Relaxed structures from a DFT study of these cases:
- HfCl4 adsorbed on a full inhibitor layer of butylphosphonic acid (bound by BuPO3H2 → PC4H10O3* + ½ H2; 5.9 per nm²) on bare Mo(110)
- the reaction HfCl4 → HfCl3* + Cl* at a full inhibitor layer of butylphosphonic acid (bound by BuPO3H2 → PC4H10O3* + ½ H2; 5.9 per nm²) on bare Mo(110)
- the reaction [C4H9O3P]H* + HfCl4 → [C4H9O3P]HfCl3* + HCl at a full inhibitor layer of butylphosphonic acid (bound by BuPO3H2 → PC4H10O3* + ½ H2; 5.9 per nm²) on bare Mo(110)
- HfCl4 adsorbed on a full inhibitor layer of butylphosphonic acid (bound by BuPO3H2 → PC4H10O3* + ½ H2; 5.9 per nm²), less one molecule per cell, on bare Mo(110)
- the reaction HfCl4 → HfCl3* + Cl* at a full inhibitor layer of butylphosphonic acid (bound by BuPO3H2 → PC4H10O3* + ½ H2; 5.9 per nm²), less one molecule per cell, on bare Mo(110)
- the reaction [C4H9O3P]H* + HfCl4 → [C4H9O3P]HfCl3* + HCl at a full inhibitor layer of butylphosphonic acid (bound by BuPO3H2 → PC4H10O3* + ½ H2; 5.9 per nm²), less one molecule per cell, on bare Mo(110)

They can include metastable forms and reference structures, such as a clean host or a free molecule. Learned potentials proposed many of the starting structures, and made any amorphous part.

A slab (C32H80Mo88O24P8), relaxed in r2SCAN+rVV10 with the first 44 atoms held:
232
Lattice="12.9631 0 0 -6.1003 11.8623 0 0 0 30" pbc="T T F"
Mo 6.482 0 6
Mo 9.15 0.539 6
Mo 11.819 1.078 6
Mo 1.525 1.618 6
Mo 4.194 2.157 6
Mo 6.863 2.696 6
Mo 9.532 3.235 6
Mo -0.762 3.774 6
Mo 1.906 4.314 6
Mo 4.575 4.853 6
Mo 7.244 5.392 6
Mo -3.05 5.931 6
Mo -0.381 6.47 6
Mo 2.288 7.01 6
Mo 4.957 7.549 6
Mo 7.625 8.088 6
Mo -2.669 8.627 6
Mo 0 9.166 6
Mo 2.669 9.706 6
Mo 5.338 10.245 6
Mo -4.957 10.784 6
Mo -2.288 11.323 6
Mo 0 0 8.223
Mo 2.669 0.539 8.223
Mo 5.338 1.078 8.223
Mo 8.007 1.618 8.223
Mo 10.676 2.157 8.223
Mo 0.381 2.696 8.223
Mo 3.05 3.235 8.223
Mo 5.719 3.774 8.223
Mo 8.388 4.314 8.223
Mo -1.906 4.853 8.223
Mo 0.763 5.392 8.223
Mo 3.431 5.931 8.223
Mo 6.1 6.47 8.223
Mo 8.769 7.01 8.223
Mo -1.525 7.549 8.223
Mo 1.144 8.088 8.223
Mo 3.813 8.627 8.223
Mo 6.482 9.166 8.223
Mo -3.813 9.706 8.223
Mo -1.144 10.245 8.223
Mo 1.525 10.784 8.223
Mo 4.194 11.323 8.223
Mo 4.196 2.156 10.443
Mo 4.574 4.859 10.422
Mo 7.247 5.371 10.441
Mo 2.287 7.005 10.435
Mo 7.63 8.099 10.425
Mo -2.664 8.62 10.433
Mo -2.281 11.332 10.442
Mo 6.493 0.001 10.486
Mo 9.157 0.532 10.499
Mo 11.814 1.083 10.47
Mo 1.523 1.614 10.456
Mo 6.878 2.683 10.486
Mo 9.523 3.223 10.486
Mo -0.764 3.765 10.457
Mo 1.89 4.313 10.457
Mo 9.917 5.914 10.466
Mo -0.391 6.47 10.459
Mo 4.953 7.553 10.452
Mo 0 9.159 10.475
Mo 2.669 9.72 10.471
Mo 5.346 10.256 10.451
Mo -4.954 10.797 10.452
Mo 5.694 3.841 12.505
Mo 8.787 6.997 12.479
Mo -1.146 10.249 12.534
Mo 2.737 0.591 12.582
Mo 0.42 2.66 12.631
Mo 3.015 3.293 12.562
Mo -1.91 4.872 12.584
Mo 0.741 5.425 12.619
Mo 3.463 5.914 12.568
Mo 6.035 6.501 12.554
Mo 1.142 8.088 12.568
Mo 3.803 8.611 12.596
Mo 6.555 9.129 12.559
Mo -3.861 9.704 12.608
Mo 4.263 11.297 12.643
Mo 5.281 1.076 12.687
Mo 8.031 1.612 12.658
Mo 10.716 2.187 12.684
Mo 8.355 4.317 12.734
Mo 6.873 11.802 12.659
Mo -1.582 7.55 12.754
Mo 1.486 10.775 12.753
O 8.461 5.844 14.4
O 6.416 7.851 14.385
O -1.375 9.015 14.421
O 7.79 2.865 14.622
O 3.289 4.777 14.601
O -2.001 6.106 14.599
O 1.133 9.155 14.569
O 1.834 11.841 14.657
O 5.609 1.438 14.822
O 0.569 2.466 14.828
O -3.901 9.923 14.789
O 4.278 11.309 14.841
O 2.555 0.595 14.902
H 1.96 1.396 14.929
O 10.978 2.401 14.893
O 5.651 3.995 14.867
O 0.861 5.413 14.875
O 3.972 8.35 14.854
O -5.87 11.591 14.883
H 4.658 4.158 14.962
P 6.418 2.646 15.264
P 9.621 6.199 15.346
P -0.182 9.283 15.344
P -4.488 11.205 15.349
P 5.385 8.267 15.441
H -3.644 8.418 15.424
H -0.285 11.478 15.419
H 3.059 7.425 15.492
P 2.216 5.345 15.559
H 5.345 10.405 15.551
P 3.016 11.699 15.61
P -0.691 2.63 15.674
H -0.215 4.719 15.676
H 9.871 1.812 15.772
O -3.576 7.605 16
O -0.372 10.698 16.016
O 2.614 6.736 16.119
O 5.759 9.64 16.071
O -0.686 4.068 16.295
H -0.482 7.194 16.315
O 9.337 1.192 16.37
H 9.374 4.118 16.393
H 5.215 6.153 16.494
H 2.378 9.636 16.587
C -0.196 8.163 16.741
H 11.985 0.595 16.833
H 1.889 3.344 16.805
C 9.604 5.119 16.777
C 5.541 7.145 16.823
C 2.27 4.338 17.049
H 6.621 7.083 16.99
C 2.787 10.565 16.986
C -0.655 1.591 17.14
C 6.511 2.609 17.058
H -2.329 5.072 17.127
H 0.84 8.05 17.069
C -4.164 11.174 17.125
H -3.11 10.87 17.165
H 7.449 2.111 17.317
H 3.342 4.227 17.258
H 3.81 10.332 17.304
H 5.314 0.851 17.38
H 0.396 1.508 17.427
H 4.378 2.317 17.357
H 6.588 3.644 17.406
H 1.92 0.344 17.487
H -2.13 8.651 17.585
C 5.326 1.893 17.708
H 7.64 5.402 17.658
H 7.991 9.247 17.651
C 8.691 5.488 17.945
H 3.773 7.8 17.886
C -1.095 8.536 17.921
H 0.959 11.269 17.908
H 10.495 2.374 18.019
H 0.515 5.083 18.05
C -5.013 10.279 18.018
H 6.902 10.579 17.959
C 4.825 7.593 18.097
H 8.851 6.534 18.227
C 1.999 11.081 18.188
C 11.501 2.095 18.334
C 1.572 4.927 18.272
H -0.782 9.501 18.334
H 5.271 8.531 18.444
H 8.52 0.175 18.518
H 1.999 5.911 18.493
H -1.312 6.5 18.566
H -0.999 3.001 18.738
H 8.836 3.541 18.838
H 4.503 5.6 18.833
H 10.955 0.127 18.985
C -1.027 7.464 19.005
H 1.667 9.118 19.006
C 8.98 4.583 19.141
C 5.378 1.945 19.229
H 1.341 3.022 19.241
C 4.921 6.548 19.199
H 0.015 7.348 19.327
C 2.048 10.089 19.346
C 11.399 1.031 19.421
H 10.042 4.675 19.397
H 5.976 6.353 19.414
H 4.343 0.069 19.536
C 1.697 4.028 19.496
H -3.504 10.014 19.529
C -4.552 10.324 19.469
H 3.287 1.477 19.558
H 6.357 1.583 19.567
H 5.304 2.987 19.566
H 3.094 9.918 19.627
H 12.406 0.746 19.75
H 2.756 3.917 19.762
H -4.581 11.359 19.83
C 4.272 1.111 19.86
H -2.96 7.803 19.925
H 7.541 8.41 19.999
H 7.076 4.66 20.179
C -1.907 7.754 20.211
H 9.552 1.734 20.31
H 3.149 7.172 20.28
H 0.205 10.713 20.302
H -0.149 4.648 20.445
C 8.131 4.873 20.369
C 7.551 9.442 20.363
H 6.515 9.793 20.372
C 4.206 6.969 20.474
C 10.572 1.485 20.616
C 1.256 10.557 20.558
C 0.913 4.559 20.688
H 8.213 5.92 20.672
H -1.644 8.71 20.672
H 4.645 7.883 20.882
H 1.646 11.506 20.937
H 4.317 1.129 20.951
H 1.266 5.552 20.979
H -1.806 6.977 20.973
H 11.003 2.378 21.077
H 8.442 4.256 21.215
H 4.264 6.198 21.244
H 10.51 0.709 21.381
H 7.911 9.429 21.394
H 1.297 9.83 21.372
H 1.006 3.904 21.556

A slab (C32H80Mo88O24P8), relaxed in r2SCAN+rVV10 with the first 44 atoms held:
232
Lattice="12.9631 0 0 -6.1003 11.8623 0 0 0 30" pbc="T T F"
Mo 6.482 0 6
Mo 9.15 0.539 6
Mo 11.819 1.078 6
Mo 1.525 1.618 6
Mo 4.194 2.157 6
Mo 6.863 2.696 6
Mo 9.532 3.235 6
Mo -0.762 3.774 6
Mo 1.906 4.314 6
Mo 4.575 4.853 6
Mo 7.244 5.392 6
Mo -3.05 5.931 6
Mo -0.381 6.47 6
Mo 2.288 7.01 6
Mo 4.957 7.549 6
Mo 7.625 8.088 6
Mo -2.669 8.627 6
Mo 0 9.166 6
Mo 2.669 9.706 6
Mo 5.338 10.245 6
Mo -4.957 10.784 6
Mo -2.288 11.323 6
Mo 0 0 8.223
Mo 2.669 0.539 8.223
Mo 5.338 1.078 8.223
Mo 8.007 1.618 8.223
Mo 10.676 2.157 8.223
Mo 0.381 2.696 8.223
Mo 3.05 3.235 8.223
Mo 5.719 3.774 8.223
Mo 8.388 4.314 8.223
Mo -1.906 4.853 8.223
Mo 0.763 5.392 8.223
Mo 3.431 5.931 8.223
Mo 6.1 6.47 8.223
Mo 8.769 7.01 8.223
Mo -1.525 7.549 8.223
Mo 1.144 8.088 8.223
Mo 3.813 8.627 8.223
Mo 6.482 9.166 8.223
Mo -3.813 9.706 8.223
Mo -1.144 10.245 8.223
Mo 1.525 10.784 8.223
Mo 4.194 11.323 8.223
Mo -0.758 3.766 10.449
Mo 4.569 4.863 10.425
Mo 7.24 5.377 10.436
Mo 2.288 7.01 10.436
Mo 4.952 7.552 10.447
Mo 7.629 8.094 10.428
Mo -2.663 8.62 10.438
Mo 5.346 10.25 10.449
Mo 6.491 0.008 10.489
Mo 9.155 0.53 10.498
Mo 11.815 1.082 10.464
Mo 1.527 1.61 10.459
Mo 4.199 2.15 10.455
Mo 6.878 2.697 10.486
Mo 9.525 3.228 10.482
Mo 1.896 4.313 10.465
Mo 9.916 5.913 10.458
Mo -0.39 6.475 10.451
Mo -0.001 9.168 10.477
Mo 2.669 9.72 10.468
Mo -4.959 10.793 10.451
Mo -2.287 11.332 10.453
Mo 5.726 3.821 12.52
Mo 8.783 6.98 12.479
Mo 2.731 0.602 12.604
Mo 0.421 2.657 12.637
Mo 2.993 3.29 12.582
Mo -1.904 4.88 12.576
Mo 0.734 5.435 12.605
Mo 3.487 5.914 12.584
Mo 6.027 6.459 12.577
Mo 1.154 8.093 12.567
Mo 3.807 8.608 12.602
Mo 6.555 9.107 12.561
Mo -3.867 9.713 12.591
Mo -1.136 10.284 12.559
Mo 4.264 11.288 12.635
Mo 6.877 11.803 12.649
Mo 5.26 1.119 12.654
Mo 8.062 1.584 12.656
Mo 10.731 2.192 12.665
Mo 8.362 4.309 12.739
Mo -1.584 7.552 12.729
Mo 1.472 10.795 12.753
O 5.508 2.61 14.412
O 6.417 7.837 14.422
O -1.365 8.954 14.409
O 3.283 4.814 14.517
O 8.47 5.86 14.47
O 8.025 2.925 14.576
O -1.99 6.121 14.582
O 1.141 9.095 14.593
O 7.922 0.006 14.655
O -3.849 9.963 14.711
O 0.539 2.455 14.823
O 0.851 5.449 14.828
O 4.271 11.298 14.796
O 10.948 2.415 14.858
O 3.993 8.415 14.85
O -5.915 11.518 14.886
H 1.838 1.365 15.083
O 2.461 0.585 15.151
H -0.495 11.304 15.195
P 6.683 3.014 15.315
H 6.998 5.132 15.285
H -3.566 8.476 15.343
P -0.183 9.223 15.347
P 9.664 6.253 15.369
P -4.546 11.133 15.398
P 2.229 5.358 15.488
H 3.034 7.444 15.455
P 5.382 8.27 15.471
P -0.731 2.682 15.643
H -0.204 4.77 15.582
H 5.569 10.404 15.597
P 3.027 11.688 15.585
H 9.877 1.797 15.753
O 6.509 4.489 15.854
O -3.515 7.686 15.957
O -0.412 10.67 15.953
O 2.604 6.754 16.069
O -0.73 4.141 16.192
O 5.813 9.615 16.151
O 9.372 1.165 16.363
H -0.468 7.168 16.392
H 6.691 1 16.49
H 9.52 4.223 16.539
H 5.08 6.179 16.531
H 2.446 9.594 16.531
H 1.858 3.373 16.749
C 6.581 2.038 16.804
C -0.188 8.154 16.782
H 11.934 0.7 16.877
H 4.42 2.125 16.895
C 9.681 5.257 16.861
C 5.456 7.15 16.857
C 2.818 10.532 16.945
C 2.247 4.366 16.987
H 6.527 7.023 17.047
H -4.534 9.518 17.024
C -0.709 1.708 17.144
H 0.855 8.058 17.098
C -4.352 10.593 17.116
H 3.31 4.24 17.216
H -2.253 5.292 17.22
H 3.849 10.337 17.259
H -3.269 10.696 17.269
H 0.343 1.643 17.437
H 7.446 2.273 17.428
C 5.273 2.214 17.577
H -2.117 8.626 17.637
H 7.697 5.441 17.717
H 0.471 5.167 17.913
H 3.708 7.868 17.905
H 0.96 11.105 17.882
H 10.408 2.477 17.951
H 5.234 3.219 18.014
C 8.733 5.643 17.998
C -1.075 8.563 17.958
C 4.75 7.626 18.125
H 5.098 0.176 18.196
C 1.516 4.991 18.176
H 8.813 6.716 18.203
C 2.011 10.999 18.152
H 6.783 11.029 18.17
C 11.42 2.268 18.297
H -0.787 9.559 18.31
C -5.103 11.072 18.345
H 1.955 5.97 18.396
H 8.458 0.126 18.468
H 5.223 8.547 18.484
H 1.246 0.244 18.591
H -1.121 3.223 18.626
C 5.154 1.16 18.674
H -1.192 6.562 18.721
H 4.351 5.641 18.836
H 3.031 1.433 18.984
H 9.032 3.784 19.022
H 1.818 9.03 18.996
H 10.985 0.329 19.107
C -0.951 7.561 19.1
H 1.222 3.109 19.174
C 4.802 6.565 19.216
H 6.069 1.157 19.276
C 9.078 4.852 19.256
H 7.957 9.144 19.28
C 2.138 10.028 19.321
C 1.577 4.116 19.422
H 5.848 6.328 19.429
H 0.096 7.51 19.423
C 11.347 1.299 19.471
H 10.121 5.052 19.528
C -4.746 10.18 19.532
C 3.947 1.363 19.574
H 3.194 9.927 19.596
H 2.622 3.999 19.729
H -3.659 10.192 19.669
H 12.355 1.121 19.857
H -2.896 7.87 20.003
H 4.036 2.287 20.151
H 7.151 4.809 20.25
H 3.83 0.538 20.282
H 9.411 1.876 20.265
H -0.295 4.771 20.302
H 3.046 7.218 20.308
C -1.842 7.879 20.29
H 0.266 10.55 20.284
C 8.173 5.143 20.443
C 4.1 6.994 20.496
C 1.326 10.456 20.534
C 10.448 1.784 20.6
C 0.759 4.673 20.579
H 8.138 6.214 20.665
H -1.619 8.868 20.699
H 6.442 10.559 20.721
C -5.434 10.58 20.828
H 1.114 5.663 20.872
H 4.556 7.897 20.91
H 1.662 11.429 20.905
H 10.764 2.766 20.963
H -1.708 7.149 21.093
H -5.152 11.594 21.126
H 8.523 4.629 21.34
H 4.145 6.216 21.261
H 10.464 1.093 21.445
H 1.415 9.738 21.352
H 0.814 4.024 21.456
H 7.799 9.907 21.644

A slab (C32H80Mo88O24P8), relaxed in r2SCAN+rVV10 with the first 44 atoms held:
232
Lattice="12.9631 0 0 -6.1003 11.8623 0 0 0 30" pbc="T T F"
Mo 6.482 0 6
Mo 9.15 0.539 6
Mo 11.819 1.078 6
Mo 1.525 1.618 6
Mo 4.194 2.157 6
Mo 6.863 2.696 6
Mo 9.532 3.235 6
Mo -0.762 3.774 6
Mo 1.906 4.314 6
Mo 4.575 4.853 6
Mo 7.244 5.392 6
Mo -3.05 5.931 6
Mo -0.381 6.47 6
Mo 2.288 7.01 6
Mo 4.957 7.549 6
Mo 7.625 8.088 6
Mo -2.669 8.627 6
Mo 0 9.166 6
Mo 2.669 9.706 6
Mo 5.338 10.245 6
Mo -4.957 10.784 6
Mo -2.288 11.323 6
Mo 0 0 8.223
Mo 2.669 0.539 8.223
Mo 5.338 1.078 8.223
Mo 8.007 1.618 8.223
Mo 10.676 2.157 8.223
Mo 0.381 2.696 8.223
Mo 3.05 3.235 8.223
Mo 5.719 3.774 8.223
Mo 8.388 4.314 8.223
Mo -1.906 4.853 8.223
Mo 0.763 5.392 8.223
Mo 3.431 5.931 8.223
Mo 6.1 6.47 8.223
Mo 8.769 7.01 8.223
Mo -1.525 7.549 8.223
Mo 1.144 8.088 8.223
Mo 3.813 8.627 8.223
Mo 6.482 9.166 8.223
Mo -3.813 9.706 8.223
Mo -1.144 10.245 8.223
Mo 1.525 10.784 8.223
Mo 4.194 11.323 8.223
Mo 1.524 1.612 10.449
Mo 4.198 2.146 10.447
Mo 4.572 4.862 10.428
Mo 7.241 5.378 10.443
Mo 2.29 7.01 10.438
Mo 4.953 7.554 10.445
Mo 7.631 8.095 10.427
Mo -2.664 8.621 10.44
Mo 5.346 10.248 10.441
Mo -2.286 11.323 10.439
Mo 6.493 0.007 10.489
Mo 9.154 0.533 10.503
Mo 11.815 1.08 10.469
Mo 6.88 2.698 10.488
Mo 9.523 3.228 10.488
Mo -0.762 3.766 10.451
Mo 1.896 4.315 10.464
Mo 9.916 5.912 10.462
Mo -0.39 6.474 10.453
Mo 0 9.165 10.477
Mo 2.669 9.723 10.47
Mo -4.956 10.795 10.455
Mo 5.72 3.816 12.521
Mo 8.792 6.99 12.482
Mo 2.722 0.597 12.585
Mo 5.257 1.106 12.633
Mo 0.42 2.661 12.627
Mo 2.992 3.304 12.566
Mo -1.904 4.877 12.582
Mo 0.733 5.432 12.61
Mo 3.492 5.919 12.587
Mo 6.022 6.461 12.584
Mo 1.152 8.088 12.566
Mo 3.81 8.616 12.601
Mo 6.56 9.11 12.557
Mo -3.867 9.709 12.614
Mo -1.142 10.276 12.552
Mo 4.261 11.291 12.64
Mo 6.872 11.798 12.638
Mo 8.067 1.587 12.673
Mo 10.729 2.195 12.675
Mo -1.581 7.548 12.739
Mo 8.348 4.316 12.762
Mo 1.467 10.793 12.753
O 5.482 2.475 14.394
O 8.497 5.88 14.409
O 6.42 7.85 14.399
O -1.362 8.964 14.412
O 3.276 4.803 14.506
O 7.888 0.061 14.642
O 7.964 2.966 14.6
O -1.969 6.104 14.593
O 1.143 9.135 14.575
O 0.576 2.438 14.826
O 0.843 5.427 14.846
O 4.005 8.454 14.842
O -3.834 9.957 14.802
O 4.238 11.347 14.754
O 2.5 0.651 14.901
H 1.855 1.429 14.933
O 10.993 2.411 14.878
H 6.176 5.027 14.957
O -5.874 11.518 14.964
H -0.426 11.332 15.209
P 6.603 2.991 15.311
P -0.177 9.242 15.341
P 9.663 6.212 15.355
H 3.052 7.458 15.423
H -3.58 8.426 15.431
P -4.441 11.218 15.38
P 2.233 5.364 15.481
P 5.399 8.307 15.455
H 6.108 10.401 15.545
H -0.182 4.723 15.648
P 3.011 11.726 15.56
P -0.685 2.634 15.673
H 9.893 1.817 15.76
O 6.246 4.457 15.775
O 2.608 6.772 16.031
O -3.515 7.62 16.011
O -0.404 10.686 15.957
O 5.877 9.623 16.136
O -0.665 4.074 16.273
O 9.36 1.195 16.353
H 9.517 4.123 16.396
H -0.454 7.18 16.362
H 5.026 6.231 16.538
H 2.444 9.62 16.492
H 6.718 1.042 16.577
H 11.966 0.606 16.839
C 6.58 2.089 16.848
H 1.907 3.394 16.775
C 9.647 5.137 16.787
C 5.445 7.188 16.846
C -0.178 8.162 16.765
C 2.816 10.556 16.91
H 4.423 2.114 17.038
C 2.292 4.394 16.992
H 6.513 7.024 17.026
C -0.66 1.598 17.142
H 0.861 8.067 17.089
C -4.09 11.211 17.15
H 3.361 4.282 17.201
H -2.304 5.169 17.192
H 3.856 10.366 17.197
H -3.031 10.923 17.185
H 0.391 1.507 17.429
H 7.464 2.376 17.423
H 1.977 0.388 17.49
H 7.621 5.262 17.544
H -2.113 8.664 17.596
C 5.305 2.26 17.673
H 8.101 9.282 17.731
H 0.531 5.209 17.933
C 8.64 5.435 17.899
H 3.708 7.897 17.912
C -1.08 8.556 17.936
H 0.969 11.12 17.872
H 10.483 2.352 18.019
H 6.99 10.602 18.004
H 5.253 3.284 18.06
C 4.761 7.688 18.116
C -4.919 10.323 18.069
C 2.022 11.009 18.132
C 1.576 5.025 18.187
H 8.707 6.489 18.19
C 11.498 2.11 18.333
H -0.767 9.527 18.334
H 5.188 0.252 18.411
H 2.026 5.999 18.404
H 5.22 8.628 18.439
H 8.474 0.133 18.455
H -1.27 6.528 18.605
H -1.023 3.037 18.712
C 5.276 1.262 18.828
H 8.893 3.502 18.796
H 4.457 5.705 18.883
H 11.023 0.138 19.028
C -1.012 7.502 19.036
H 1.828 9.033 18.961
C 8.92 4.55 19.111
H 1.287 3.138 19.175
C 4.867 6.66 19.235
H 3.18 1.524 19.317
C 2.152 10.027 19.291
C 11.433 1.067 19.443
H 6.238 1.291 19.352
C 1.639 4.146 19.429
H 5.925 6.475 19.445
H 0.025 7.41 19.379
H 9.946 4.729 19.455
C -4.463 10.421 19.518
H 3.21 9.922 19.56
H -3.407 10.137 19.589
H 2.683 4.032 19.739
H 12.45 0.828 19.779
C 4.151 1.512 19.818
H -4.517 11.466 19.846
H -2.97 7.817 19.906
H 6.928 4.494 19.965
H 7.66 8.508 20.101
C -1.924 7.786 20.218
H 9.555 1.699 20.317
H 4.276 2.476 20.317
C 7.948 4.749 20.264
H -0.24 4.784 20.304
H 3.091 7.257 20.325
H 0.285 10.535 20.273
C 7.654 9.55 20.435
H 6.612 9.886 20.431
C 4.155 7.087 20.509
C 1.348 10.448 20.513
H 4.118 0.738 20.588
C 10.588 1.518 20.626
C 0.814 4.694 20.585
H 7.945 5.788 20.606
H -1.686 8.748 20.682
H 1.16 5.688 20.881
H 4.573 8.02 20.898
H 1.681 11.421 20.884
H -1.828 7.015 20.986
H 10.971 2.449 21.052
H 8.214 4.121 21.116
H 4.243 6.331 21.292
H 1.449 9.727 21.327
H 10.572 0.767 21.419
H 0.873 4.046 21.462
H 8.011 9.574 21.466

A slab (C32Cl4H80HfMo88O24P8), relaxed in r2SCAN+rVV10 with the first 44 atoms held:
237
Lattice="12.9631 0 0 -6.1003 11.8623 0 0 0 32.5" pbc="T T F"
Mo 6.482 0 6
Mo 9.15 0.539 6
Mo 11.819 1.078 6
Mo 1.525 1.618 6
Mo 4.194 2.157 6
Mo 6.863 2.696 6
Mo 9.532 3.235 6
Mo -0.762 3.774 6
Mo 1.906 4.314 6
Mo 4.575 4.853 6
Mo 7.244 5.392 6
Mo -3.05 5.931 6
Mo -0.381 6.47 6
Mo 2.288 7.01 6
Mo 4.957 7.549 6
Mo 7.625 8.088 6
Mo -2.669 8.627 6
Mo 0 9.166 6
Mo 2.669 9.706 6
Mo 5.338 10.245 6
Mo -4.957 10.784 6
Mo -2.288 11.323 6
Mo 0 0 8.223
Mo 2.669 0.539 8.223
Mo 5.338 1.078 8.223
Mo 8.007 1.618 8.223
Mo 10.676 2.157 8.223
Mo 0.381 2.696 8.223
Mo 3.05 3.235 8.223
Mo 5.719 3.774 8.223
Mo 8.388 4.314 8.223
Mo -1.906 4.853 8.223
Mo 0.763 5.392 8.223
Mo 3.431 5.931 8.223
Mo 6.1 6.47 8.223
Mo 8.769 7.01 8.223
Mo -1.525 7.549 8.223
Mo 1.144 8.088 8.223
Mo 3.813 8.627 8.223
Mo 6.482 9.166 8.223
Mo -3.813 9.706 8.223
Mo -1.144 10.245 8.223
Mo 1.525 10.784 8.223
Mo 4.194 11.323 8.223
Mo 9.16 0.542 10.449
Mo -0.756 3.767 10.444
Mo 4.564 4.861 10.41
Mo 7.249 5.388 10.426
Mo 4.95 7.552 10.446
Mo 7.636 8.103 10.436
Mo 11.808 1.073 10.46
Mo 1.518 1.601 10.45
Mo 4.189 2.141 10.451
Mo 6.868 2.694 10.458
Mo 9.535 3.24 10.457
Mo 1.893 4.31 10.459
Mo -3.03 5.936 10.465
Mo -0.376 6.494 10.481
Mo 2.279 7.018 10.453
Mo -2.642 8.632 10.46
Mo -0.006 9.157 10.513
Mo 2.658 9.703 10.469
Mo 5.327 10.241 10.454
Mo -4.954 10.784 10.455
Mo -2.273 11.32 10.497
Mo 0.375 11.86 10.481
Mo 2.983 3.256 12.55
Mo 5.735 3.809 12.488
Mo 8.806 7.009 12.484
Mo 2.651 0.601 12.592
Mo 8.011 1.663 12.563
Mo 10.696 2.175 12.63
Mo 0.388 2.662 12.616
Mo -1.896 4.875 12.573
Mo 0.754 5.398 12.607
Mo 3.508 5.908 12.563
Mo 6.034 6.459 12.554
Mo 3.78 8.561 12.643
Mo 6.537 9.102 12.562
Mo -3.839 9.7 12.639
Mo 1.548 10.832 12.604
Mo 4.204 11.291 12.634
Mo 6.839 11.775 12.612
Mo 5.336 1.138 12.737
Mo 8.376 4.325 12.699
Mo 1.179 8.081 12.706
Mo -1.16 10.249 12.665
Mo -1.549 7.563 12.818
O 3.374 4.63 14.355
O 8.482 5.85 14.422
O 6.415 7.727 14.382
O 5.523 2.746 14.456
O 8.044 2.907 14.525
O -2.001 6.012 14.592
O 0.382 2.281 14.801
O 0.967 5.185 14.845
O -1.257 8.583 14.797
O -3.934 9.908 14.821
O 4.146 11.067 14.768
O 2.266 0.587 14.894
H 1.577 1.337 14.898
O 10.802 2.258 14.868
O 3.984 8.226 14.906
O 1.689 11.085 14.916
O 6.902 11.387 14.888
Cl -1.072 11.675 14.871
O 1.22 8.27 14.958
H 7.186 5.258 15.147
H 0.761 11.344 15.225
P 6.734 3.148 15.3
P 2.359 4.992 15.442
P 9.658 6.179 15.375
H -3.562 8.404 15.437
P -4.635 11.138 15.369
H -0.162 4.545 15.527
P 5.397 8.125 15.47
H 6.03 10.243 15.517
H 9.741 1.565 15.594
P -0.873 2.532 15.637
H 2.978 7.09 15.635
O 6.624 4.657 15.712
P -0.07 8.408 15.731
P 3.027 11.359 15.713
O -3.535 7.587 16.003
O -0.79 4.007 16.128
O 5.874 9.458 16.126
O 9.168 0.961 16.209
O 2.795 6.284 16.206
H 2.143 2.798 16.275
H 9.438 4.123 16.508
H -0.142 6.143 16.516
H 5.122 6.065 16.607
C 2.528 3.726 16.698
H 6.58 1.311 16.826
H 3.614 3.6 16.759
C 9.626 5.148 16.843
O -0.062 9.643 16.762
C 6.807 2.376 16.918
C 5.537 7.032 16.876
H 11.733 0.602 16.984
H 6.614 6.892 17.003
C -0.303 7.106 16.98
H 2.515 9.458 17.018
C 12.083 1.617 17.182
H 7.866 2.439 17.178
H -2.303 5.15 17.185
H -1.362 7.16 17.242
C 3.074 10.377 17.205
C -4.417 11.188 17.151
H 4.126 10.09 17.274
H -3.413 10.774 17.264
H 1.804 0.386 17.388
H 0.167 1.543 17.484
H 5.957 4.092 17.943
H 7.731 5.113 17.892
H 4.965 2.654 17.995
C 5.993 3.006 18.046
H 0.864 4.134 18.002
C 8.712 5.576 18.001
H 8.557 6.656 17.978
H 1.58 6.899 18.002
H 3.887 7.82 18.046
H 6.575 10.799 17.975
H 10.223 2.261 18.085
C 1.945 3.998 18.08
H 7.667 9.442 18.055
C 0.562 7.216 18.243
C 4.937 7.548 18.182
C -5.348 10.528 18.164
C 11.294 2.285 18.312
H -1.39 3.34 18.376
H 9.225 0.204 18.548
H 2.358 4.934 18.465
H 5.465 8.456 18.487
C 2.677 11.069 18.51
Cl 4.551 0.224 18.56
H 0.746 8.266 18.567
Hf -0.836 9.889 18.56
H 1.59 11.254 18.556
H 1.775 1.949 18.699
Cl -2.742 8.601 18.885
H 3.325 2.658 19.027
H 4.383 5.661 19.044
C 2.255 2.867 19.053
H -0.184 5.42 19.155
C 9.331 5.2 19.342
H 6.061 6.093 19.28
C 5.046 6.502 19.285
H 6.824 1.569 19.42
C 6.609 2.642 19.398
H 9.472 4.118 19.382
H -2.629 5.634 19.391
H 7.578 3.145 19.474
C 0.042 6.447 19.456
H 11.291 0.562 19.606
H 4.168 9.95 19.55
C -4.976 10.934 19.588
H 0.95 0.144 19.71
C 11.563 1.623 19.657
C 3.13 10.255 19.718
H -0.324 1.646 19.841
H -0.905 6.878 19.788
H 2.556 9.325 19.763
H -3.909 10.787 19.753
H 1.989 6.024 20.309
C 1.844 3.135 20.492
C 8.527 5.661 20.548
H 8.367 6.742 20.519
H 7.406 9.09 20.548
H 6.124 10.302 20.511
H 4.844 2.378 20.629
C 5.739 3.003 20.594
H 0.806 3.469 20.563
H 5.415 4.046 20.55
H 7.548 5.181 20.59
C 1.035 6.458 20.607
C 7.202 10.16 20.633
H 9.766 2.265 20.705
C 4.73 7.046 20.671
H 3.733 7.488 20.709
C 10.853 2.302 20.819
Cl -0.018 9.828 20.766
H 11.143 3.354 20.888
H 2.47 3.908 20.941
H 1.221 7.477 20.947
H 5.445 7.822 20.955
C 3.035 10.998 21.043
H 1.949 2.233 21.1
H 3.82 11.749 21.124
H 2.076 11.505 21.153
H 4.774 6.261 21.43
H 6.278 2.86 21.532
H 9.047 5.427 21.48
H 0.662 5.888 21.46
H 7.464 10.469 21.647
H 11.104 1.825 21.768
H 3.142 10.312 21.885
